Relaxed crystal structures

Ni2Pd3 (P-3m1), relaxed in r2SCAN:
{"group": "P-3m1", "cell": {"a": 2.711, "c": 10.666}, "sites": [["Ni", "2d", "1/3", "2/3", 0.1968], ["Pd", "1a", 0, 0, 0], ["Pd", "2d", "1/3", "2/3", 0.6112]]}

Ni2Pt3 (P-3m1), relaxed in r2SCAN:
{"group": "P-3m1", "cell": {"a": 2.722, "c": 10.812}, "sites": [["Ni", "2d", "1/3", "2/3", 0.1955], ["Pt", "1a", 0, 0, 0], ["Pt", "2d", "1/3", "2/3", 0.6141]]}

Ni2Cu3 (P-3m1), relaxed in r2SCAN:
{"group": "P-3m1", "cell": {"a": 2.487, "c": 10.237}, "sites": [["Ni", "2d", "1/3", "2/3", 0.1989], ["Cu", "1a", 0, 0, 0], ["Cu", "2d", "1/3", "2/3", 0.6023]]}

Co2Rh3 (P-3m1), relaxed in r2SCAN:
{"group": "P-3m1", "cell": {"a": 2.649, "c": 10.596}, "sites": [["Co", "2d", "1/3", "2/3", 0.1994], ["Rh", "1a", 0, 0, 0], ["Rh", "2d", "1/3", "2/3", 0.6076]]}

Co2Pt3 (P-3m1), relaxed in r2SCAN:
{"group": "P-3m1", "cell": {"a": 2.703, "c": 10.976}, "sites": [["Co", "2d", "1/3", "2/3", 0.1952], ["Pt", "1a", 0, 0, 0], ["Pt", "2d", "1/3", "2/3", 0.6144]]}

NiPd4 (P-3m1), relaxed in r2SCAN:
{"group": "P-3m1", "cell": {"a": 2.735, "c": 11.037}, "sites": [["Ni", "1a", 0, 0, 0], ["Pd", "2d", "1/3", "2/3", 0.1842], ["Pd", "2d", "1/3", "2/3", 0.6052]]}

Ni2Pd2Au (P-3m1), relaxed in r2SCAN:
{"group": "P-3m1", "cell": {"a": 2.764, "c": 10.692}, "sites": [["Ni", "2d", "1/3", "2/3", 0.2042], ["Au", "1a", 0, 0, 0], ["Pd", "2d", "1/3", "2/3", 0.6093]]}
